Relaxed structures from a DFT study of Hg on Ge's site in Ge (Fd-3m)

They can include metastable forms and reference structures, such as a clean host or a free molecule. Learned potentials proposed many of the starting structures, and made any amorphous part.

A periodic cell (Ge215Hg, net moment 2 μB), relaxed in HSE06:
216
Lattice="-16.9712 0.0001 0 -0.0001 16.9732 0 0 0 -16.9735" pbc="T T T"
Ge -16.263 0.707 -16.266
Ge -10.606 0.708 -16.266
Ge -4.947 0.711 -16.269
Ge -13.435 3.536 -16.266
Ge -7.775 3.539 -16.269
Ge -10.607 6.366 -16.267
Ge -13.438 9.192 -16.269
Ge -7.779 9.195 -16.266
Ge -16.267 12.02 -16.269
Ge -10.608 12.023 -16.266
Ge -4.95 12.024 -16.266
Ge -13.436 14.851 -16.266
Ge -7.778 14.853 -16.266
Ge -2.121 14.852 -16.266
Ge -2.107 3.519 -16.249
Ge -16.247 6.351 -16.25
Ge -4.967 6.38 -16.249
Ge -2.136 9.211 -16.25
Ge -12.019 2.121 -14.851
Ge -6.361 2.125 -14.855
Ge -9.192 4.951 -14.852
Ge -3.533 4.953 -14.86
Ge -12.021 7.78 -14.852
Ge -0.71 7.777 -14.86
Ge -14.852 10.606 -14.855
Ge -9.194 10.61 -14.851
Ge -12.022 13.437 -14.851
Ge -6.365 13.439 -14.851
Ge -0.707 13.437 -14.852
Ge -14.848 16.265 -14.851
Ge -9.192 16.268 -14.851
Ge -3.536 16.267 -14.852
Ge -0.706 2.101 -14.831
Ge -14.829 4.95 -14.831
Ge -6.385 7.781 -14.831
Ge -3.537 10.63 -14.831
Ge -13.436 0.708 -13.438
Ge -7.777 0.709 -13.439
Ge -2.123 0.694 -13.424
Ge -16.263 3.536 -13.437
Ge -10.606 3.536 -13.438
Ge -4.947 3.539 -13.44
Ge -13.422 6.368 -13.424
Ge -7.792 6.363 -13.424
Ge -2.121 6.365 -13.44
Ge -16.267 9.192 -13.44
Ge -10.608 9.195 -13.438
Ge -4.951 9.195 -13.437
Ge -13.437 12.022 -13.439
Ge -7.778 12.022 -13.438
Ge -2.119 12.037 -13.424
Ge -16.263 14.851 -13.438
Ge -10.607 14.852 -13.438
Ge -4.95 14.853 -13.438
Ge -14.848 2.121 -12.021
Ge -9.192 2.122 -12.024
Ge -3.535 2.122 -12.023
Ge -12.015 4.948 -12.017
Ge -6.364 4.951 -12.023
Ge -0.707 4.951 -12.023
Ge -14.85 7.78 -12.023
Ge -9.199 7.783 -12.017
Ge -3.535 7.78 -12.023
Ge -12.022 10.609 -12.024
Ge -6.366 10.61 -12.021
Ge -0.707 10.608 -12.023
Ge -14.849 13.437 -12.024
Ge -9.193 13.438 -12.023
Ge -3.539 13.444 -12.017
Ge -12.021 16.266 -12.023
Ge -6.365 16.267 -12.024
Ge -0.704 16.26 -12.017
Ge -16.263 0.708 -10.608
Ge -10.607 0.708 -10.609
Ge -4.95 0.708 -10.609
Ge -13.435 3.536 -10.608
Ge -7.778 3.536 -10.609
Ge -2.121 3.536 -10.609
Ge -16.264 6.365 -10.609
Ge -10.607 6.366 -10.609
Ge -4.95 6.365 -10.609
Ge -13.435 9.195 -10.609
Ge -7.778 9.195 -10.608
Ge -2.121 9.194 -10.609
Ge -16.263 12.023 -10.609
Ge -10.607 12.022 -10.609
Ge -4.951 12.023 -10.608
Ge -13.436 14.852 -10.609
Ge -7.778 14.852 -10.609
Ge -2.121 14.852 -10.609
Ge -12.022 2.121 -9.193
Ge -6.365 2.121 -9.196
Ge -0.707 2.122 -9.194
Ge -9.199 4.948 -9.201
Ge -14.85 4.951 -9.194
Ge -3.535 4.951 -9.194
Ge -12.015 7.783 -9.201
Ge -6.364 7.78 -9.194
Ge -0.707 7.78 -9.194
Ge -14.848 10.61 -9.196
Ge -9.192 10.609 -9.193
Ge -3.536 10.609 -9.194
Ge -12.021 13.438 -9.194
Ge -6.365 13.437 -9.193
Ge -0.704 13.444 -9.201
Ge -14.849 16.268 -9.193
Ge -9.193 16.266 -9.194
Ge -3.539 16.26 -9.201
Ge -13.437 0.709 -7.778
Ge -7.778 0.708 -7.779
Ge -2.119 0.694 -7.793
Ge -16.267 3.539 -7.777
Ge -10.608 3.536 -7.78
Ge -4.95 3.536 -7.78
Ge -13.422 6.363 -7.793
Ge -7.792 6.368 -7.793
Ge -2.121 6.365 -7.777
Ge -16.263 9.195 -7.78
Ge -10.606 9.195 -7.78
Ge -4.947 9.192 -7.777
Ge -13.436 12.022 -7.779
Ge -7.777 12.022 -7.778
Ge -2.124 12.037 -7.793
Ge -16.263 14.853 -7.78
Ge -10.607 14.852 -7.779
Ge -4.951 14.851 -7.78
Ge -14.852 2.125 -6.363
Ge -9.194 2.121 -6.367
Ge -3.536 2.101 -6.386
Ge -12.021 4.951 -6.365
Ge -6.385 4.95 -6.386
Ge -0.71 4.954 -6.358
Ge -14.829 7.781 -6.386
Ge -9.193 7.78 -6.365
Ge -3.533 7.777 -6.358
Ge -12.019 10.61 -6.367
Ge -6.362 10.606 -6.363
Ge -0.706 10.63 -6.386
Ge -14.848 13.44 -6.367
Ge -9.192 13.437 -6.366
Ge -3.536 13.437 -6.365
Ge -12.022 16.268 -6.366
Ge -6.366 16.265 -6.367
Ge -0.707 16.267 -6.365
Ge -10.608 0.708 -4.952
Ge -4.951 0.707 -4.952
Ge -7.779 3.536 -4.952
Ge -2.136 3.52 -4.968
Ge -16.247 6.38 -4.968
Ge -10.607 6.365 -4.951
Ge -4.966 6.351 -4.968
Ge -13.435 9.195 -4.952
Ge -2.107 9.211 -4.968
Ge -16.263 12.024 -4.952
Ge -10.606 12.023 -4.952
Ge -13.435 14.853 -4.951
Ge -7.778 14.851 -4.952
Ge -2.121 14.852 -4.951
Ge -16.267 0.711 -4.948
Ge -13.438 3.539 -4.948
Ge -7.775 9.192 -4.948
Ge -4.947 12.02 -4.948
Ge -3.588 4.898 -3.589
Ge -0.655 7.833 -3.589
Ge -12.021 2.122 -3.537
Ge -6.385 2.101 -3.537
Ge -0.71 2.13 -3.534
Ge -14.858 4.954 -3.534
Ge -9.192 4.951 -3.536
Ge -12.021 7.78 -3.536
Ge -6.356 7.777 -3.534
Ge -14.829 10.63 -3.537
Ge -9.192 10.609 -3.536
Ge -3.533 10.601 -3.534
Ge -12.015 13.444 -3.539
Ge -6.364 13.438 -3.537
Ge -0.707 13.437 -3.536
Ge -14.85 16.267 -3.536
Ge -9.199 16.26 -3.54
Ge -3.535 16.267 -3.536
Ge -13.422 0.694 -2.124
Ge -7.792 0.694 -2.12
Ge -2.121 0.71 -2.122
Ge -16.247 3.52 -2.107
Ge -10.607 3.537 -2.122
Ge -4.967 3.519 -2.137
Ge -13.438 6.366 -2.122
Ge -7.776 6.365 -2.122
Hg -2.122 6.365 -2.122
Ge -16.247 9.211 -2.136
Ge -10.607 9.194 -2.122
Ge -4.966 9.211 -2.107
Ge -13.422 12.037 -2.12
Ge -7.792 12.037 -2.124
Ge -2.121 12.021 -2.122
Ge -16.264 14.852 -2.122
Ge -10.607 14.852 -2.122
Ge -4.95 14.852 -2.122
Ge -14.829 2.101 -0.707
Ge -9.192 2.122 -0.708
Ge -3.533 2.13 -0.71
Ge -0.655 4.898 -0.655
Ge -12.022 4.951 -0.708
Ge -6.356 4.954 -0.71
Ge -14.858 7.777 -0.71
Ge -9.192 7.78 -0.708
Ge -3.588 7.832 -0.655
Ge -12.021 10.609 -0.707
Ge -6.385 10.629 -0.707
Ge -0.71 10.601 -0.71
Ge -14.85 13.438 -0.707
Ge -9.199 13.444 -0.704
Ge -3.535 13.437 -0.708
Ge -12.015 16.26 -0.704
Ge -6.364 16.267 -0.708
Ge -0.707 16.267 -0.708

A periodic cell (Ge215Hg, charge -2), relaxed in HSE06:
216
Lattice="-16.9712 0.0001 0 -0.0001 16.9732 0 0 0 -16.9735" pbc="T T T"
Ge -16.265 0.702 -16.267
Ge -10.598 0.716 -16.265
Ge -4.949 0.705 -16.265
Ge -13.437 3.538 -16.265
Ge -7.787 3.527 -16.265
Ge -2.12 3.541 -16.267
Ge -4.972 6.343 -16.276
Ge -16.268 6.39 -16.27
Ge -10.609 6.366 -16.265
Ge -13.461 9.198 -16.271
Ge -7.773 9.195 -16.267
Ge -10.612 12.022 -16.267
Ge -4.925 12.018 -16.27
Ge -2.117 14.827 -16.271
Ge -13.413 14.874 -16.276
Ge -7.776 14.85 -16.265
Ge -2.15 9.165 -16.237
Ge -16.234 12.053 -16.236
Ge -12.022 2.123 -14.851
Ge -6.363 2.12 -14.851
Ge -0.707 2.122 -14.853
Ge -14.86 4.961 -14.861
Ge -9.194 4.952 -14.851
Ge -12.032 7.789 -14.861
Ge -9.193 10.608 -14.853
Ge -6.354 13.427 -14.861
Ge -9.191 16.265 -14.851
Ge -3.526 16.255 -14.861
Ge -3.538 4.954 -14.849
Ge -6.361 7.777 -14.849
Ge -0.746 7.766 -14.839
Ge -14.837 10.647 -14.838
Ge -3.549 10.569 -14.839
Ge -12.024 13.44 -14.85
Ge -0.668 13.45 -14.838
Ge -14.847 16.263 -14.85
Ge -16.268 9.198 -13.462
Ge -2.117 12.018 -13.462
Ge -13.436 0.708 -13.438
Ge -7.777 0.705 -13.437
Ge -2.122 0.705 -13.439
Ge -16.263 3.538 -13.438
Ge -10.609 3.538 -13.437
Ge -4.949 3.536 -13.438
Ge -2.112 6.343 -13.415
Ge -13.44 6.369 -13.442
Ge -7.779 6.366 -13.438
Ge -10.609 9.193 -13.439
Ge -4.972 9.203 -13.415
Ge -13.413 12.014 -13.415
Ge -7.776 12.023 -13.438
Ge -4.946 14.847 -13.442
Ge -16.273 14.874 -13.415
Ge -10.607 14.851 -13.438
Ge -14.849 2.123 -12.024
Ge -9.193 2.122 -12.024
Ge -3.536 2.12 -12.024
Ge -0.71 4.933 -12.005
Ge -12.025 4.954 -12.026
Ge -6.363 4.951 -12.024
Ge -14.86 7.789 -12.033
Ge -9.194 7.779 -12.024
Ge -3.538 7.777 -12.026
Ge -12.004 10.611 -12.005
Ge -6.382 10.606 -12.005
Ge -0.707 10.608 -12.035
Ge -14.847 13.44 -12.026
Ge -9.192 13.438 -12.024
Ge -3.526 13.427 -12.033
Ge -12.022 16.265 -12.024
Ge -6.361 16.262 -12.026
Ge -0.705 16.284 -12.005
Ge -16.263 0.716 -10.599
Ge -10.608 0.707 -10.609
Ge -4.95 0.705 -10.61
Ge -13.436 3.538 -10.61
Ge -7.778 3.537 -10.609
Ge -2.123 3.527 -10.599
Ge -16.263 6.366 -10.61
Ge -10.609 6.365 -10.61
Ge -4.949 6.366 -10.608
Ge -13.437 9.193 -10.611
Ge -7.788 9.192 -10.599
Ge -2.12 9.195 -10.614
Ge -16.265 12.022 -10.614
Ge -10.598 12.024 -10.599
Ge -4.949 12.023 -10.61
Ge -13.436 14.851 -10.608
Ge -7.777 14.851 -10.61
Ge -2.122 14.85 -10.611
Ge -12.022 2.122 -9.194
Ge -6.363 2.122 -9.194
Ge -0.707 2.122 -9.194
Ge -14.849 4.952 -9.195
Ge -9.193 4.952 -9.194
Ge -3.536 4.952 -9.193
Ge -12.022 7.779 -9.195
Ge -6.363 7.779 -9.193
Ge -0.707 7.781 -9.194
Ge -14.851 10.608 -9.194
Ge -9.193 10.608 -9.194
Ge -3.534 10.608 -9.194
Ge -12.023 13.438 -9.193
Ge -6.363 13.438 -9.195
Ge -0.707 13.435 -9.194
Ge -14.849 16.265 -9.193
Ge -9.193 16.265 -9.194
Ge -3.536 16.265 -9.195
Ge -13.436 0.705 -7.778
Ge -7.778 0.707 -7.779
Ge -2.123 0.716 -7.789
Ge -16.263 3.527 -7.788
Ge -10.608 3.537 -7.779
Ge -4.95 3.538 -7.778
Ge -13.436 6.366 -7.78
Ge -7.777 6.365 -7.778
Ge -2.122 6.366 -7.777
Ge -16.265 9.195 -7.774
Ge -10.598 9.193 -7.789
Ge -4.949 9.193 -7.777
Ge -13.437 12.024 -7.777
Ge -7.788 12.024 -7.788
Ge -2.12 12.022 -7.774
Ge -16.263 14.85 -7.777
Ge -10.609 14.851 -7.778
Ge -4.949 14.851 -7.78
Ge -14.849 2.12 -6.364
Ge -9.193 2.122 -6.364
Ge -3.536 2.123 -6.364
Ge -0.705 4.933 -6.383
Ge -12.022 4.952 -6.364
Ge -6.361 4.954 -6.361
Ge -14.847 7.777 -6.362
Ge -9.191 7.779 -6.364
Ge -3.526 7.789 -6.354
Ge -12.004 10.606 -6.383
Ge -6.382 10.611 -6.383
Ge -0.707 10.608 -6.353
Ge -14.86 13.427 -6.354
Ge -9.194 13.438 -6.364
Ge -3.538 13.44 -6.362
Ge -12.025 16.263 -6.362
Ge -6.363 16.265 -6.364
Ge -0.71 16.284 -6.383
Ge -10.609 0.705 -4.95
Ge -7.777 3.538 -4.95
Ge -16.273 6.343 -4.973
Ge -13.413 9.203 -4.973
Ge -4.972 12.014 -4.973
Ge -2.112 14.874 -4.973
Ge -16.263 0.705 -4.949
Ge -4.949 0.708 -4.95
Ge -13.436 3.536 -4.95
Ge -2.122 3.538 -4.949
Ge -10.607 6.366 -4.95
Ge -4.946 6.369 -4.946
Ge -7.776 9.193 -4.949
Ge -2.117 9.198 -4.926
Ge -16.268 12.018 -4.925
Ge -10.609 12.024 -4.949
Ge -13.44 14.847 -4.946
Ge -7.779 14.851 -4.95
Ge -12.023 2.12 -3.537
Ge -6.363 2.123 -3.537
Ge -0.707 2.122 -3.534
Ge -14.847 4.954 -3.539
Ge -9.192 4.952 -3.537
Ge -3.526 4.961 -3.526
Ge -12.024 7.777 -3.539
Ge -6.354 7.789 -3.526
Ge -0.668 7.766 -3.549
Ge -14.837 10.569 -3.549
Ge -9.193 10.608 -3.534
Ge -3.549 10.647 -3.55
Ge -12.032 13.427 -3.526
Ge -6.361 13.44 -3.538
Ge -0.747 13.45 -3.549
Ge -14.86 16.255 -3.526
Ge -9.194 16.265 -3.537
Ge -3.538 16.263 -3.539
Ge -16.234 9.164 -2.152
Ge -2.152 12.053 -2.152
Ge -13.437 0.705 -2.122
Ge -7.788 0.716 -2.123
Ge -2.12 0.702 -2.121
Ge -16.265 3.541 -2.121
Ge -10.598 3.527 -2.123
Ge -4.949 3.538 -2.122
Ge -13.413 6.343 -2.113
Ge -7.776 6.366 -2.122
Ge -2.117 6.39 -2.117
Ge -10.612 9.195 -2.121
Ge -4.925 9.198 -2.117
Ge -13.461 12.018 -2.117
Ge -7.773 12.022 -2.121
Ge -16.268 14.826 -2.117
Ge -10.609 14.85 -2.122
Ge -4.972 14.874 -2.112
Ge -14.851 2.122 -0.707
Ge -9.193 2.122 -0.707
Ge -3.534 2.122 -0.707
Ge -12.004 4.933 -0.71
Ge -6.382 4.933 -0.705
Ge -0.707 4.962 -0.707
Ge -14.836 7.766 -0.746
Ge -9.193 7.781 -0.707
Ge -3.549 7.766 -0.668
Ge -12.033 10.608 -0.707
Ge -6.352 10.608 -0.707
Hg -0.706 10.609 -0.709
Ge -9.193 13.436 -0.707
Ge -14.837 13.45 -0.668
Ge -3.549 13.45 -0.746
Ge -12.004 16.284 -0.705
Ge -6.382 16.284 -0.71
Ge -0.707 16.254 -0.707

A periodic cell (Ge215Hg, charge -1, net moment 1 μB), relaxed in HSE06:
216
Lattice="-16.9712 0.0001 0 -0.0001 16.9732 0 0 0 -16.9735" pbc="T T T"
Ge -16.243 0.667 -16.251
Ge -10.609 0.705 -16.267
Ge -13.446 3.526 -16.276
Ge -7.778 3.534 -16.268
Ge -2.14 3.519 -16.283
Ge -16.273 6.353 -16.276
Ge -10.609 6.361 -16.268
Ge -4.949 6.359 -16.27
Ge -13.438 9.188 -16.266
Ge -7.777 9.191 -16.266
Ge -2.122 9.193 -16.268
Ge -16.26 12.021 -16.262
Ge -10.608 12.017 -16.263
Ge -4.945 12.027 -16.271
Ge -13.433 14.845 -16.261
Ge -7.783 14.85 -16.266
Ge -4.973 0.716 -16.248
Ge -2.085 14.822 -16.238
Ge -12.026 2.12 -14.854
Ge -0.708 2.106 -14.875
Ge -14.855 4.944 -14.858
Ge -9.194 4.948 -14.854
Ge -3.53 4.95 -14.852
Ge -12.023 7.775 -14.853
Ge -6.362 7.776 -14.853
Ge -0.707 7.775 -14.856
Ge -14.85 10.603 -14.851
Ge -9.19 10.606 -14.851
Ge -3.536 10.607 -14.851
Ge -6.363 13.437 -14.853
Ge -3.53 16.26 -14.867
Ge -6.388 2.115 -14.831
Ge -12.019 13.433 -14.849
Ge -0.711 13.405 -14.821
Ge -14.824 16.266 -14.828
Ge -9.198 16.263 -14.849
Ge -13.418 0.704 -13.42
Ge -7.795 0.703 -13.423
Ge -2.122 0.703 -13.446
Ge -16.273 3.526 -13.45
Ge -10.609 3.535 -13.441
Ge -4.949 3.532 -13.443
Ge -13.439 6.36 -13.442
Ge -7.777 6.362 -13.44
Ge -2.122 6.367 -13.435
Ge -16.264 9.189 -13.438
Ge -10.607 9.191 -13.439
Ge -4.95 9.192 -13.439
Ge -13.437 12.02 -13.436
Ge -7.776 12.022 -13.438
Ge -2.12 12 -13.416
Ge -16.26 14.846 -13.437
Ge -10.608 14.848 -13.433
Ge -4.945 14.855 -13.443
Ge -14.852 2.12 -12.027
Ge -9.2 2.123 -12.018
Ge -3.534 2.118 -12.027
Ge -12.023 4.949 -12.027
Ge -6.362 4.949 -12.026
Ge -0.707 4.947 -12.028
Ge -14.849 7.776 -12.026
Ge -9.192 7.778 -12.025
Ge -3.537 7.781 -12.021
Ge -12.021 10.607 -12.023
Ge -6.363 10.607 -12.023
Ge -0.705 10.597 -12.013
Ge -14.85 13.435 -12.019
Ge -9.19 13.435 -12.022
Ge -3.536 13.436 -12.023
Ge -12.014 16.262 -12.011
Ge -6.364 16.263 -12.023
Ge -0.707 16.264 -12.027
Ge -16.266 0.707 -10.609
Ge -10.605 0.707 -10.609
Ge -4.949 0.707 -10.609
Ge -13.438 3.536 -10.614
Ge -7.777 3.536 -10.612
Ge -2.122 3.534 -10.61
Ge -16.264 6.364 -10.613
Ge -10.607 6.364 -10.611
Ge -4.95 6.363 -10.61
Ge -13.436 9.193 -10.609
Ge -7.778 9.193 -10.609
Ge -2.121 9.193 -10.609
Ge -16.264 12.022 -10.605
Ge -10.607 12.023 -10.607
Ge -4.95 12.023 -10.608
Ge -13.438 14.85 -10.604
Ge -7.777 14.85 -10.606
Ge -2.122 14.852 -10.608
Ge -12.014 2.124 -9.207
Ge -6.364 2.123 -9.195
Ge -0.707 2.122 -9.192
Ge -14.85 4.951 -9.199
Ge -9.19 4.951 -9.197
Ge -3.536 4.951 -9.195
Ge -12.021 7.779 -9.195
Ge -6.363 7.779 -9.195
Ge -0.705 7.79 -9.206
Ge -14.849 10.61 -9.192
Ge -9.192 10.609 -9.194
Ge -3.537 10.606 -9.197
Ge -12.023 13.437 -9.191
Ge -6.362 13.437 -9.192
Ge -0.707 13.44 -9.19
Ge -14.853 16.267 -9.191
Ge -9.2 16.264 -9.2
Ge -3.534 16.268 -9.191
Ge -13.418 0.71 -7.798
Ge -7.795 0.71 -7.795
Ge -2.122 0.71 -7.772
Ge -16.26 3.54 -7.781
Ge -10.608 3.539 -7.785
Ge -4.945 3.532 -7.775
Ge -13.437 6.366 -7.782
Ge -7.776 6.364 -7.78
Ge -2.12 6.386 -7.802
Ge -16.264 9.197 -7.78
Ge -10.607 9.195 -7.779
Ge -4.95 9.195 -7.779
Ge -13.439 12.026 -7.776
Ge -7.777 12.025 -7.778
Ge -2.122 12.019 -7.783
Ge -16.273 14.86 -7.769
Ge -10.609 14.852 -7.777
Ge -4.949 14.854 -7.775
Ge -14.824 2.12 -6.39
Ge -9.198 2.123 -6.369
Ge -3.53 2.126 -6.351
Ge -6.363 4.949 -6.365
Ge -12.019 4.954 -6.369
Ge -0.711 4.982 -6.397
Ge -14.85 7.783 -6.367
Ge -9.19 7.781 -6.367
Ge -3.536 7.779 -6.367
Ge -12.023 10.611 -6.365
Ge -6.362 10.611 -6.365
Ge -0.707 10.612 -6.362
Ge -14.855 13.442 -6.36
Ge -9.194 13.438 -6.364
Ge -3.53 13.436 -6.366
Ge -12.026 16.266 -6.364
Ge -6.388 16.272 -6.387
Ge -0.708 16.281 -6.343
Ge -16.243 0.747 -4.967
Ge -10.609 0.708 -4.951
Ge -4.973 0.697 -4.97
Ge -13.433 3.541 -4.957
Ge -7.783 3.536 -4.952
Ge -2.085 3.564 -4.98
Ge -16.26 6.366 -4.956
Ge -10.608 6.369 -4.955
Ge -13.438 9.198 -4.952
Ge -7.777 9.196 -4.952
Ge -2.122 9.194 -4.95
Ge -10.609 12.025 -4.95
Ge -7.778 14.852 -4.95
Ge -4.945 6.36 -4.947
Ge -16.273 12.034 -4.942
Ge -4.949 12.027 -4.948
Ge -13.446 14.861 -4.942
Ge -2.14 14.867 -4.935
Ge -0.677 2.172 -3.587
Ge -3.617 16.246 -3.556
Ge -12.026 2.122 -3.537
Ge -6.366 2.125 -3.54
Ge -3.53 4.936 -3.542
Ge -14.824 4.975 -3.536
Ge -9.198 4.953 -3.539
Ge -12.014 7.791 -3.54
Ge -6.364 7.779 -3.539
Ge -0.707 7.776 -3.538
Ge -14.853 10.612 -3.536
Ge -9.2 10.602 -3.538
Ge -3.534 10.611 -3.534
Ge -12.026 13.438 -3.536
Ge -6.388 13.415 -3.53
Ge -0.708 13.459 -3.521
Ge -14.873 16.273 -3.53
Ge -9.194 16.266 -3.536
Ge -16.242 3.551 -2.162
Ge -13.442 0.707 -2.122
Ge -7.776 0.707 -2.122
Hg -2.077 0.706 -2.122
Ge -10.609 3.536 -2.124
Ge -4.973 3.554 -2.113
Ge -13.418 6.382 -2.125
Ge -7.795 6.38 -2.126
Ge -2.122 6.356 -2.126
Ge -16.266 9.193 -2.122
Ge -10.605 9.193 -2.122
Ge -4.949 9.193 -2.122
Ge -13.418 12.004 -2.119
Ge -7.795 12.007 -2.119
Ge -2.122 12.03 -2.119
Ge -16.242 14.835 -2.082
Ge -4.973 14.832 -2.132
Ge -10.609 14.851 -2.121
Ge -14.872 2.114 -0.715
Ge -9.194 2.12 -0.709
Ge -3.617 2.141 -0.689
Ge -12.026 4.948 -0.708
Ge -0.708 4.928 -0.723
Ge -6.388 4.971 -0.714
Ge -14.852 7.775 -0.709
Ge -9.2 7.784 -0.706
Ge -3.534 7.775 -0.711
Ge -12.014 10.595 -0.705
Ge -6.364 10.607 -0.706
Ge -0.707 10.611 -0.707
Ge -14.824 13.412 -0.709
Ge -9.198 13.433 -0.706
Ge -3.53 13.451 -0.702
Ge -0.678 16.215 -0.658
Ge -12.026 16.265 -0.707
Ge -6.366 16.262 -0.704
